Relaxed structures from a DFT study of Ag at the Σ7 (111) twist grain boundary in fcc Cu

They can include metastable forms and reference structures, such as a clean host or a free molecule. Learned potentials proposed many of the starting structures, and made any amorphous part.

A periodic cell (AgCu272), relaxed in r2SCAN with the first 42 atoms held:
273
Lattice="10.0342 5.7932 0 -10.0342 5.7932 0 0.9193 1.8469 27.0566" pbc="T T T"
Cu -2.649 2.04 0.041
Cu -4.966 2.892 0.038
Cu 1.723 2.892 0.038
Cu -0.711 3.716 0.015
Cu 5.978 3.716 0.015
Cu -7.898 6.226 0.034
Cu -1.209 6.226 0.034
Cu 5.481 6.226 0.034
Cu -5.994 7.833 0.041
Cu 0.696 7.833 0.041
Cu -1.621 8.685 0.038
Cu 2.634 9.509 0.015
Cu -0.296 1.278 0.087
Cu -3.052 4.601 0.088
Cu 3.637 4.601 0.088
Cu -5.489 5.315 0.107
Cu 1.201 5.315 0.107
Cu 7.89 5.315 0.107
Cu -3.64 7.071 0.087
Cu 3.049 7.071 0.087
Cu 0.293 10.394 0.088
Cu 1.228 2.668 24.914
Cu -2.705 5.989 24.91
Cu 3.984 5.988 24.91
Cu -4.551 7.746 24.891
Cu 2.138 7.746 24.891
Cu 8.828 7.746 24.891
Cu -2.117 8.461 24.914
Cu 4.572 8.461 24.914
Cu 0.64 11.782 24.91
Cu 3.565 3.552 24.982
Cu -0.69 4.374 24.962
Cu -5.063 5.232 24.956
Cu 1.626 5.232 24.956
Cu -6.964 6.836 24.963
Cu -0.274 6.836 24.963
Cu 6.415 6.836 24.963
Cu 0.22 9.345 24.982
Cu 6.91 9.345 24.982
Cu -4.034 10.167 24.962
Cu 2.655 10.167 24.962
Cu -1.718 11.024 24.956
Cu 2.637 1.782 2.119
Cu 0.255 2.627 2.11
Cu -2.134 3.43 2.106
Cu 4.555 3.43 2.107
Cu -4.517 4.261 2.132
Cu 2.172 4.261 2.134
Cu -6.935 5.093 2.114
Cu -0.246 5.093 2.113
Cu 6.443 5.092 2.113
Cu -9.311 5.939 2.129
Cu -2.622 5.938 2.128
Cu 4.067 5.938 2.128
Cu -5.018 6.745 2.132
Cu 1.672 6.746 2.131
Cu 8.361 6.746 2.131
Cu -0.708 7.575 2.118
Cu 5.981 7.575 2.117
Cu -3.09 8.42 2.109
Cu 3.6 8.421 2.109
Cu 1.21 9.224 2.106
Cu -1.173 10.054 2.132
Cu 1.207 1.507 4.182
Cu -1.18 2.33 4.178
Cu -3.567 3.152 4.179
Cu 3.122 3.153 4.184
Cu -5.96 3.989 4.179
Cu 0.729 3.987 4.181
Cu -1.663 4.81 4.175
Cu 5.024 4.81 4.176
Cu -4.049 5.64 4.186
Cu 2.64 5.64 4.188
Cu 9.329 5.641 4.186
Cu -6.442 6.465 4.184
Cu 0.248 6.465 4.181
Cu 6.936 6.464 4.179
Cu -2.138 7.3 4.178
Cu 4.551 7.301 4.178
Cu -4.525 8.123 4.178
Cu 2.165 8.125 4.176
Cu -0.222 8.947 4.179
Cu -2.617 9.78 4.178
Cu 1.681 10.605 4.176
Cu -0.226 1.221 6.244
Cu 1.686 2.875 6.245
Cu -0.704 3.703 6.241
Cu -3.093 4.525 6.238
Cu 3.596 4.527 6.245
Cu -5.478 5.36 6.246
Cu 1.209 5.358 6.246
Cu 7.896 5.357 6.241
Cu -7.872 6.186 6.242
Cu -1.181 6.184 6.236
Cu 5.504 6.186 6.235
Cu -3.57 7.014 6.24
Cu 3.119 7.016 6.24
Cu -5.958 7.839 6.248
Cu 0.732 7.84 6.239
Cu 7.42 7.836 6.24
Cu -1.66 8.668 6.238
Cu 5.031 8.669 6.239
Cu -4.051 9.496 6.239
Cu 2.643 9.5 6.237
Cu 0.252 10.323 6.239
Cu 0.249 2.595 8.307
Cu -2.139 3.41 8.301
Cu 4.552 3.418 8.314
Cu -4.524 4.242 8.303
Cu 2.164 4.242 8.308
Cu -6.906 5.083 8.301
Cu -0.221 5.077 8.302
Cu 6.46 5.082 8.293
Cu -2.615 5.893 8.287
Cu 4.071 5.905 8.295
Cu -4.994 6.734 8.314
Cu 1.69 6.735 8.305
Cu 8.378 6.727 8.308
Cu -7.391 7.556 8.308
Cu -0.7 7.556 8.294
Cu 5.985 7.555 8.299
Cu -3.097 8.388 8.298
Cu 3.595 8.393 8.299
Cu 1.214 9.217 8.296
Cu -1.18 10.038 8.296
Cu 0.73 11.696 8.301
Cu -1.651 4.772 10.341
Cu -2.148 7.25 10.322
Cu 4.542 7.287 10.347
Cu -0.2 8.926 10.344
Cu -2.629 9.781 10.336
Cu 1.202 1.489 10.357
Cu -1.185 2.306 10.378
Cu -3.575 3.119 10.374
Cu 3.118 3.124 10.381
Cu 0.732 3.968 10.373
Cu 5.03 4.805 10.354
Cu -4.041 5.599 10.361
Cu 2.642 5.609 10.356
Cu -6.407 6.458 10.373
Cu 0.274 6.454 10.367
Cu 6.954 6.455 10.367
Cu -4.516 8.114 10.399
Cu 2.169 8.115 10.375
Cu 4.08 9.765 10.367
Cu 1.712 10.598 10.351
Cu -0.698 11.393 10.366
Cu -0.67 3.672 12.449
Cu -3.032 4.456 12.411
Cu 3.637 4.485 12.408
Cu -1.146 6.123 12.352
Cu -7.839 6.24 12.382
Cu 5.506 6.246 12.38
Cu -3.64 6.892 12.434
Cu 3.095 6.939 12.399
Cu 9.782 6.943 12.402
Cu 4.987 8.659 12.449
Cu 0.375 10.307 12.411
Cu 1.645 2.862 12.454
Cu -5.47 5.315 12.461
Cu 1.24 5.316 12.465
Cu 7.898 5.384 12.469
Cu -5.956 7.844 12.483
Cu 0.784 7.812 12.481
Cu 7.419 7.837 12.48
Ag -1.692 8.639 12.502
Cu 2.681 9.494 12.452
Cu -4.078 9.556 12.459
Cu 0.247 1.653 14.646
Cu 2.618 2.397 14.604
Cu -1.757 3.275 14.588
Cu 0.674 4.085 14.572
Cu -3.672 4.974 14.628
Cu 3.019 4.96 14.636
Cu -5.525 6.582 14.591
Cu 1.179 6.579 14.602
Cu 7.86 6.599 14.609
Cu 3.597 7.446 14.644
Cu 5.966 8.202 14.601
Cu -5.102 9.052 14.602
Cu 1.595 9.052 14.591
Cu -2.691 9.905 14.63
Cu 4.024 9.876 14.574
Cu -0.341 10.749 14.631
Cu -1.251 5.707 14.671
Cu 5.436 5.695 14.665
Cu -3.104 7.449 14.684
Cu -0.695 8.185 14.738
Cu 2.086 11.474 14.661
Cu -0.282 3.006 16.671
Cu 2.108 3.807 16.666
Cu -2.201 4.639 16.694
Cu 4.492 4.637 16.696
Cu -6.478 5.468 16.672
Cu 0.218 5.471 16.677
Cu 6.901 5.482 16.694
Cu -4.1 6.307 16.695
Cu 2.604 6.308 16.69
Cu 9.285 6.313 16.689
Cu -8.391 7.121 16.692
Cu -1.706 7.117 16.732
Cu 4.991 7.128 16.694
Cu -6.008 7.948 16.682
Cu 0.705 7.946 16.719
Cu 7.373 7.959 16.683
Cu -3.63 8.799 16.698
Cu 3.069 8.797 16.675
Cu -1.239 9.612 16.703
Cu 5.454 9.604 16.665
Cu 1.142 10.426 16.693
Cu 1.161 2.717 18.74
Cu 3.549 3.538 18.748
Cu -0.747 4.373 18.745
Cu -5.049 5.196 18.745
Cu 1.647 5.197 18.743
Cu -6.959 6.849 18.748
Cu 8.809 7.687 18.745
Cu 4.508 8.511 18.744
Cu 2.596 10.164 18.746
Cu -3.142 3.541 18.75
Cu 5.942 4.375 18.756
Cu -2.663 6.021 18.764
Cu 4.035 6.025 18.754
Cu -0.265 6.848 18.765
Cu 6.421 6.856 18.755
Cu -4.573 7.682 18.752
Cu 2.128 7.682 18.757
Cu -2.184 8.511 18.763
Cu 0.206 9.333 18.763
Cu -1.7 10.997 18.756
Cu 0.685 11.818 18.751
Cu -1.703 3.266 20.812
Cu 0.692 4.098 20.808
Cu -3.613 4.92 20.82
Cu 3.08 4.92 20.815
Cu -1.224 5.744 20.818
Cu 5.467 5.747 20.817
Cu -5.529 6.579 20.811
Cu 1.165 6.578 20.815
Cu 7.853 6.583 20.814
Cu -3.137 7.404 20.814
Cu 3.558 7.404 20.81
Cu 10.244 7.406 20.805
Cu -7.44 8.233 20.813
Cu -0.749 8.233 20.824
Cu 5.939 8.235 20.817
Cu -5.048 9.058 20.815
Cu 1.644 9.057 20.818
Cu -2.653 9.893 20.818
Cu 4.035 9.891 20.81
Cu -0.265 10.716 20.821
Cu 2.12 11.538 20.813
Cu -0.25 3 22.862
Cu 2.132 3.829 22.888
Cu -2.168 4.632 22.887
Cu 4.522 4.633 22.887
Cu 0.214 5.477 22.878
Cu 6.904 5.479 22.88
Cu -4.096 6.307 22.866
Cu 2.596 6.307 22.866
Cu -8.39 7.116 22.867
Cu -1.7 7.115 22.872
Cu 4.99 7.116 22.871
Cu -6.014 7.96 22.882
Cu 0.677 7.96 22.885
Cu 7.366 7.962 22.884
Cu -3.595 8.793 22.865
Cu 3.095 8.792 22.864
Cu -1.212 9.623 22.892
Cu 5.475 9.623 22.89
Cu 1.177 10.426 22.888
Cu 3.557 11.271 22.878
Cu -0.75 12.102 22.865

A periodic cell (AgCu272), relaxed in r2SCAN with the first 42 atoms held:
273
Lattice="10.0342 5.7932 0 -10.0342 5.7932 0 0.9193 1.8469 27.0566" pbc="T T T"
Cu -2.649 2.04 0.041
Cu -4.966 2.892 0.038
Cu 1.723 2.892 0.038
Cu -0.711 3.716 0.015
Cu 5.978 3.716 0.015
Cu -7.898 6.226 0.034
Cu -1.209 6.226 0.034
Cu 5.481 6.226 0.034
Cu -5.994 7.833 0.041
Cu 0.696 7.833 0.041
Cu -1.621 8.685 0.038
Cu 2.634 9.509 0.015
Cu -0.296 1.278 0.087
Cu -3.052 4.601 0.088
Cu 3.637 4.601 0.088
Cu -5.489 5.315 0.107
Cu 1.201 5.315 0.107
Cu 7.89 5.315 0.107
Cu -3.64 7.071 0.087
Cu 3.049 7.071 0.087
Cu 0.293 10.394 0.088
Cu 1.228 2.668 24.914
Cu -2.705 5.989 24.91
Cu 3.984 5.988 24.91
Cu -4.551 7.746 24.891
Cu 2.138 7.746 24.891
Cu 8.828 7.746 24.891
Cu -2.117 8.461 24.914
Cu 4.572 8.461 24.914
Cu 0.64 11.782 24.91
Cu 3.565 3.552 24.982
Cu -0.69 4.374 24.962
Cu -5.063 5.232 24.956
Cu 1.626 5.232 24.956
Cu -6.964 6.836 24.963
Cu -0.274 6.836 24.963
Cu 6.415 6.836 24.963
Cu 0.22 9.345 24.982
Cu 6.91 9.345 24.982
Cu -4.034 10.167 24.962
Cu 2.655 10.167 24.962
Cu -1.718 11.024 24.956
Cu 2.635 1.782 2.119
Cu 0.253 2.627 2.109
Cu -2.137 3.431 2.105
Cu 4.552 3.431 2.107
Cu -4.52 4.262 2.132
Cu 2.17 4.261 2.133
Cu -6.938 5.094 2.114
Cu -0.248 5.093 2.112
Cu 6.44 5.093 2.113
Cu -9.314 5.939 2.128
Cu -2.624 5.938 2.128
Cu 4.065 5.939 2.128
Cu -5.02 6.747 2.132
Cu 1.67 6.746 2.131
Cu 8.358 6.746 2.13
Cu -0.711 7.575 2.117
Cu 5.979 7.576 2.117
Cu -3.093 8.421 2.11
Cu 3.597 8.422 2.109
Cu 1.208 9.225 2.106
Cu -1.175 10.054 2.132
Cu 1.202 1.508 4.181
Cu -1.184 2.33 4.174
Cu -3.571 3.156 4.178
Cu 3.118 3.155 4.183
Cu -5.965 3.99 4.179
Cu 0.725 3.988 4.178
Cu -1.668 4.811 4.175
Cu 5.02 4.812 4.178
Cu -4.054 5.642 4.188
Cu 2.636 5.641 4.186
Cu 9.324 5.641 4.185
Cu -6.446 6.466 4.183
Cu 0.243 6.465 4.18
Cu 6.931 6.466 4.179
Cu -2.143 7.301 4.179
Cu 4.547 7.302 4.178
Cu -4.53 8.125 4.179
Cu 2.16 8.125 4.176
Cu -0.228 8.948 4.179
Cu -2.622 9.782 4.178
Cu 1.676 10.606 4.176
Cu -0.232 1.221 6.24
Cu 1.679 2.876 6.244
Cu -0.711 3.702 6.235
Cu -3.099 4.531 6.24
Cu 3.589 4.529 6.245
Cu -5.487 5.36 6.246
Cu 1.202 5.358 6.241
Cu 7.887 5.36 6.24
Cu -7.878 6.186 6.241
Cu -1.189 6.186 6.235
Cu 5.498 6.187 6.238
Cu -3.577 7.017 6.244
Cu 3.114 7.017 6.238
Cu -5.965 7.841 6.246
Cu 0.724 7.84 6.238
Cu 7.413 7.84 6.236
Cu -1.668 8.67 6.239
Cu 5.026 8.672 6.238
Cu -4.058 9.499 6.243
Cu 2.634 9.5 6.237
Cu 0.244 10.323 6.238
Cu 0.24 2.594 8.303
Cu -2.149 3.418 8.297
Cu 4.54 3.421 8.311
Cu -4.531 4.248 8.305
Cu 2.154 4.243 8.308
Cu -6.918 5.08 8.305
Cu -0.233 5.071 8.291
Cu 6.454 5.081 8.303
Cu -2.622 5.907 8.298
Cu 4.064 5.905 8.298
Cu -5.007 6.735 8.312
Cu 1.681 6.732 8.298
Cu 8.369 6.736 8.299
Cu -7.4 7.556 8.308
Cu -0.714 7.559 8.295
Cu 5.98 7.558 8.296
Cu -3.106 8.394 8.308
Cu 3.593 8.394 8.293
Cu 1.199 9.216 8.297
Cu -1.196 10.045 8.295
Cu 0.723 11.696 8.297
Cu -1.668 4.785 10.341
Cu 0.246 6.427 10.335
Cu 4.548 7.282 10.343
Cu 2.181 8.116 10.343
Cu -0.255 8.946 10.34
Cu -0.713 11.416 10.348
Cu 1.189 1.489 10.354
Cu -1.198 2.323 10.372
Cu -3.586 3.122 10.37
Cu 3.103 3.124 10.383
Cu 0.72 3.964 10.372
Cu 5.027 4.8 10.357
Cu -4.049 5.611 10.361
Cu 2.63 5.606 10.361
Cu -6.424 6.453 10.376
Cu 6.954 6.454 10.365
Cu -2.155 7.292 10.357
Cu -4.54 8.117 10.386
Cu -2.627 9.77 10.375
Cu 4.075 9.767 10.373
Cu 1.693 10.59 10.356
Cu -0.69 3.707 12.448
Cu -3.061 4.456 12.405
Cu 3.658 4.463 12.415
Cu -7.866 6.246 12.384
Cu -1.255 6.168 12.362
Cu 5.534 6.22 12.377
Cu -3.635 6.945 12.411
Cu 3.15 6.908 12.392
Cu 9.751 6.975 12.399
Cu 0.298 10.36 12.392
Cu 1.63 2.855 12.457
Cu -5.46 5.33 12.465
Cu 1.247 5.279 12.483
Cu 7.915 5.33 12.461
Cu -5.967 7.834 12.482
Ag 0.721 7.83 12.503
Cu 7.411 7.834 12.474
Cu -1.761 8.658 12.483
Cu 4.977 8.652 12.452
Cu -4.037 9.51 12.454
Cu 2.685 9.551 12.474
Cu 0.264 1.636 14.645
Cu 2.631 2.397 14.603
Cu -1.745 3.259 14.587
Cu 0.684 4.065 14.583
Cu -3.649 4.969 14.633
Cu 3.031 4.959 14.638
Cu -5.504 6.583 14.595
Cu 7.872 6.583 14.589
Cu -3.08 7.441 14.648
Cu 3.597 7.445 14.649
Cu 5.975 8.193 14.598
Cu -5.09 9.05 14.593
Cu -2.664 9.881 14.58
Cu 4.047 9.873 14.582
Cu -0.318 10.745 14.642
Cu -1.22 5.692 14.671
Cu 5.447 5.689 14.664
Cu 1.185 6.553 14.684
Cu -0.735 8.21 14.675
Cu 1.618 9.067 14.659
Cu 2.114 11.477 14.667
Cu -0.274 2.995 16.673
Cu 2.12 3.805 16.67
Cu -2.188 4.631 16.694
Cu 4.504 4.632 16.695
Cu -6.462 5.465 16.678
Cu 0.221 5.456 16.703
Cu 6.914 5.47 16.676
Cu -4.084 6.307 16.688
Cu 2.617 6.305 16.71
Cu 9.293 6.31 16.689
Cu -8.379 7.122 16.694
Cu -1.695 7.114 16.712
Cu 5.002 7.122 16.694
Cu -5.996 7.947 16.68
Cu 0.694 7.949 16.718
Cu 7.382 7.948 16.677
Cu -3.615 8.793 16.675
Cu 3.082 8.793 16.691
Cu -1.23 9.607 16.691
Cu 5.469 9.599 16.668
Cu 1.154 10.435 16.711
Cu 1.169 2.716 18.743
Cu -3.133 3.534 18.75
Cu 3.558 3.536 18.749
Cu 5.953 4.368 18.747
Cu -5.037 5.193 18.744
Cu -6.95 6.848 18.748
Cu 6.431 6.848 18.749
Cu -4.562 7.68 18.745
Cu 8.815 7.682 18.746
Cu 4.517 8.506 18.748
Cu -1.693 10.992 18.75
Cu -0.742 4.365 18.754
Cu 1.655 5.194 18.754
Cu -2.653 6.018 18.757
Cu 4.045 6.021 18.758
Cu -0.262 6.846 18.766
Cu 2.13 7.681 18.761
Cu -2.176 8.506 18.752
Cu 0.211 9.332 18.765
Cu 2.605 10.164 18.754
Cu 0.693 11.82 18.757
Cu -1.698 3.262 20.816
Cu 0.697 4.096 20.813
Cu -3.607 4.917 20.817
Cu 3.086 4.918 20.819
Cu -1.22 5.741 20.819
Cu 5.474 5.742 20.815
Cu -5.522 6.577 20.809
Cu 1.169 6.577 20.818
Cu 7.858 6.579 20.812
Cu -3.131 7.402 20.808
Cu 3.562 7.402 20.811
Cu 10.248 7.406 20.808
Cu -7.434 8.231 20.814
Cu -0.746 8.231 20.823
Cu 5.945 8.23 20.817
Cu -5.041 9.056 20.812
Cu 1.648 9.057 20.82
Cu -2.647 9.89 20.812
Cu 4.042 9.889 20.812
Cu -0.261 10.714 20.821
Cu 2.126 11.538 20.816
Cu -0.247 2.999 22.864
Cu 2.135 3.828 22.89
Cu -2.166 4.631 22.888
Cu 4.526 4.631 22.887
Cu 0.216 5.477 22.88
Cu 6.907 5.477 22.879
Cu -4.093 6.306 22.865
Cu 2.598 6.306 22.867
Cu -8.386 7.116 22.869
Cu -1.698 7.115 22.871
Cu 4.993 7.114 22.87
Cu -6.01 7.959 22.881
Cu 0.679 7.959 22.886
Cu 7.369 7.959 22.884
Cu -3.592 8.792 22.863
Cu 3.098 8.792 22.865
Cu -1.21 9.622 22.891
Cu 5.479 9.621 22.89
Cu 1.18 10.426 22.889
Cu 3.561 11.271 22.878
Cu -0.747 12.101 22.866

A periodic cell (AgCu272), relaxed in r2SCAN with the first 42 atoms held:
273
Lattice="10.0342 5.7932 0 -10.0342 5.7932 0 0.9193 1.8469 27.0566" pbc="T T T"
Cu -2.649 2.04 0.041
Cu -4.966 2.892 0.038
Cu 1.723 2.892 0.038
Cu -0.711 3.716 0.015
Cu 5.978 3.716 0.015
Cu -7.898 6.226 0.034
Cu -1.209 6.226 0.034
Cu 5.481 6.226 0.034
Cu -5.994 7.833 0.041
Cu 0.696 7.833 0.041
Cu -1.621 8.685 0.038
Cu 2.634 9.509 0.015
Cu -0.296 1.278 0.087
Cu -3.052 4.601 0.088
Cu 3.637 4.601 0.088
Cu -5.489 5.315 0.107
Cu 1.201 5.315 0.107
Cu 7.89 5.315 0.107
Cu -3.64 7.071 0.087
Cu 3.049 7.071 0.087
Cu 0.293 10.394 0.088
Cu 1.228 2.668 24.914
Cu -2.705 5.989 24.91
Cu 3.984 5.988 24.91
Cu -4.551 7.746 24.891
Cu 2.138 7.746 24.891
Cu 8.828 7.746 24.891
Cu -2.117 8.461 24.914
Cu 4.572 8.461 24.914
Cu 0.64 11.782 24.91
Cu 3.565 3.552 24.982
Cu -0.69 4.374 24.962
Cu -5.063 5.232 24.956
Cu 1.626 5.232 24.956
Cu -6.964 6.836 24.963
Cu -0.274 6.836 24.963
Cu 6.415 6.836 24.963
Cu 0.22 9.345 24.982
Cu 6.91 9.345 24.982
Cu -4.034 10.167 24.962
Cu 2.655 10.167 24.962
Cu -1.718 11.024 24.956
Cu 2.633 1.784 2.117
Cu 0.251 2.63 2.109
Cu -2.137 3.433 2.106
Cu 4.552 3.433 2.107
Cu -4.52 4.263 2.131
Cu 2.169 4.263 2.132
Cu -6.939 5.095 2.112
Cu -0.249 5.095 2.113
Cu 6.44 5.095 2.114
Cu -9.315 5.941 2.128
Cu -2.625 5.941 2.128
Cu 4.065 5.94 2.128
Cu -5.021 6.748 2.131
Cu 1.669 6.747 2.131
Cu 8.358 6.748 2.132
Cu -0.711 7.578 2.118
Cu 5.979 7.577 2.118
Cu -3.093 8.423 2.11
Cu 3.596 8.423 2.108
Cu 1.207 9.226 2.106
Cu -1.176 10.057 2.133
Cu 1.199 1.512 4.179
Cu -1.187 2.335 4.177
Cu -3.573 3.158 4.179
Cu 3.116 3.158 4.18
Cu -5.967 3.992 4.176
Cu 0.722 3.992 4.178
Cu -1.669 4.816 4.176
Cu 5.019 4.814 4.178
Cu -4.054 5.645 4.185
Cu 2.634 5.643 4.186
Cu 9.323 5.645 4.188
Cu -6.448 6.47 4.179
Cu 0.242 6.47 4.181
Cu 6.931 6.469 4.182
Cu -2.143 7.305 4.18
Cu 4.545 7.304 4.178
Cu -4.53 8.128 4.178
Cu 2.159 8.127 4.175
Cu -0.228 8.952 4.181
Cu -2.622 9.785 4.182
Cu 1.674 10.609 4.175
Cu -0.236 1.23 6.242
Cu 1.675 2.882 6.241
Cu -0.713 3.711 6.24
Cu -3.1 4.536 6.239
Cu 3.587 4.533 6.242
Cu -5.489 5.365 6.238
Cu 1.199 5.363 6.243
Cu 7.888 5.365 6.247
Cu -7.883 6.193 6.235
Cu -1.188 6.193 6.239
Cu 5.498 6.19 6.239
Cu -3.577 7.022 6.241
Cu 3.11 7.019 6.238
Cu -5.968 7.846 6.242
Cu 0.723 7.846 6.241
Cu 7.411 7.846 6.242
Cu -1.667 8.675 6.244
Cu 5.022 8.674 6.236
Cu -4.058 9.503 6.243
Cu 2.631 9.504 6.234
Cu 0.242 10.33 6.241
Cu 0.237 2.606 8.305
Cu -2.147 3.429 8.304
Cu 4.539 3.426 8.309
Cu -4.533 4.253 8.291
Cu 2.151 4.251 8.306
Cu -6.925 5.089 8.289
Cu -0.232 5.086 8.304
Cu 6.455 5.086 8.306
Cu -2.62 5.913 8.295
Cu 4.062 5.907 8.296
Cu -5.009 6.742 8.3
Cu 1.677 6.736 8.303
Cu 8.366 6.743 8.31
Cu -7.406 7.568 8.3
Cu -0.711 7.565 8.306
Cu 5.975 7.564 8.299
Cu -3.106 8.398 8.306
Cu 3.581 8.395 8.29
Cu 1.194 9.222 8.3
Cu -1.192 10.046 8.307
Cu 0.716 11.709 8.295
Cu -4.045 5.62 10.34
Cu -6.438 6.47 10.35
Cu 4.528 7.285 10.34
Cu 4.065 9.772 10.334
Cu 1.678 10.607 10.339
Cu 1.186 1.502 10.357
Cu -1.194 2.328 10.383
Cu -3.579 3.135 10.361
Cu 3.1 3.139 10.378
Cu 0.719 3.979 10.374
Cu -1.659 4.806 10.358
Cu 5.028 4.806 10.358
Cu 2.631 5.615 10.36
Cu 0.255 6.457 10.375
Cu 6.946 6.462 10.373
Cu -2.156 7.294 10.356
Cu -4.542 8.122 10.38
Cu 2.142 8.112 10.357
Cu -0.242 8.928 10.377
Cu -2.625 9.773 10.371
Cu -0.713 11.412 10.361
Cu -3.053 4.48 12.405
Cu 3.647 4.498 12.41
Cu -5.468 5.362 12.374
Cu -7.867 6.23 12.38
Cu -1.199 6.233 12.387
Cu 5.501 6.24 12.385
Cu 9.764 6.949 12.408
Cu -3.623 6.959 12.404
Cu 3.063 6.968 12.399
Cu 4.992 8.653 12.388
Cu -4.033 9.517 12.45
Cu 2.633 9.498 12.371
Cu 0.301 10.279 12.406
Cu 1.628 2.871 12.457
Cu -0.689 3.721 12.454
Cu 1.218 5.332 12.463
Cu 7.908 5.333 12.457
Cu 0.71 7.832 12.469
Cu 7.42 7.84 12.469
Cu -5.977 7.855 12.466
Cu -1.717 8.665 12.453
Ag 4.035 9.869 14.547
Cu 2.627 2.397 14.603
Cu -1.742 3.258 14.592
Cu 0.691 4.075 14.575
Cu 3.023 4.927 14.645
Cu -5.477 6.627 14.57
Cu 1.188 6.576 14.593
Cu 7.883 6.576 14.588
Cu -3.067 7.448 14.642
Cu 6 8.141 14.575
Cu -0.72 8.182 14.597
Cu 1.556 9.044 14.563
Cu -5.087 9.054 14.587
Cu -2.652 9.868 14.568
Cu -0.328 10.749 14.633
Cu 0.246 1.661 14.651
Cu -3.579 4.996 14.653
Cu -1.199 5.685 14.672
Cu 5.468 5.66 14.663
Cu 3.602 7.342 14.667
Cu 2.046 11.528 14.683
Cu -0.27 3 16.68
Cu 2.118 3.797 16.678
Cu -2.172 4.632 16.707
Cu 4.504 4.632 16.696
Cu -6.474 5.488 16.714
Cu 0.234 5.461 16.686
Cu 6.924 5.462 16.674
Cu -4.087 6.308 16.689
Cu 2.603 6.289 16.704
Cu 9.301 6.301 16.688
Cu -8.386 7.128 16.709
Cu -1.691 7.114 16.695
Cu 5.009 7.118 16.695
Cu 0.691 7.938 16.677
Cu 7.392 7.942 16.677
Cu -5.997 7.951 16.679
Cu -3.615 8.792 16.669
Cu 3.06 8.762 16.713
Cu -1.224 9.59 16.665
Cu 5.497 9.592 16.707
Cu 1.159 10.415 16.694
Cu 5.953 4.367 18.745
Cu 6.434 6.845 18.748
Cu -4.562 7.681 18.744
Cu 8.822 7.676 18.747
Cu -2.175 8.503 18.741
Cu 0.213 9.323 18.747
Cu -1.688 10.983 18.742
Cu 1.169 2.712 18.754
Cu -3.123 3.53 18.761
Cu 3.559 3.537 18.752
Cu -0.735 4.365 18.756
Cu -5.034 5.193 18.756
Cu 1.654 5.189 18.755
Cu -2.651 6.019 18.755
Cu 4.042 6.021 18.755
Cu -0.262 6.843 18.751
Cu -6.949 6.853 18.762
Cu 2.122 7.672 18.758
Cu 4.518 8.502 18.755
Cu 2.605 10.158 18.758
Cu 0.697 11.809 18.754
Cu -1.693 3.258 20.818
Cu 0.698 4.094 20.818
Cu -3.603 4.916 20.821
Cu 3.086 4.918 20.819
Cu -1.219 5.74 20.817
Cu 5.473 5.741 20.813
Cu -5.519 6.577 20.814
Cu 1.166 6.574 20.816
Cu 7.86 6.574 20.809
Cu -3.129 7.401 20.806
Cu 3.56 7.401 20.812
Cu 10.251 7.399 20.809
Cu -7.432 8.232 20.82
Cu -0.745 8.229 20.814
Cu 5.947 8.227 20.819
Cu -5.04 9.055 20.813
Cu 1.647 9.053 20.817
Cu -2.646 9.887 20.808
Cu 4.043 9.887 20.815
Cu -0.259 10.709 20.815
Cu 2.128 11.535 20.819
Cu -0.246 2.996 22.865
Cu 2.136 3.828 22.892
Cu -2.164 4.63 22.889
Cu 4.526 4.631 22.887
Cu 0.216 5.476 22.88
Cu 6.907 5.476 22.877
Cu -4.091 6.306 22.865
Cu 2.597 6.306 22.867
Cu -8.385 7.114 22.871
Cu -1.697 7.114 22.869
Cu 4.993 7.113 22.87
Cu -6.009 7.959 22.884
Cu 0.679 7.958 22.884
Cu 7.37 7.957 22.884
Cu -3.591 8.791 22.862
Cu 3.098 8.791 22.865
Cu -1.21 9.62 22.888
Cu 5.481 9.62 22.891
Cu 1.18 10.424 22.888
Cu 3.562 11.27 22.88
Cu -0.747 12.098 22.864
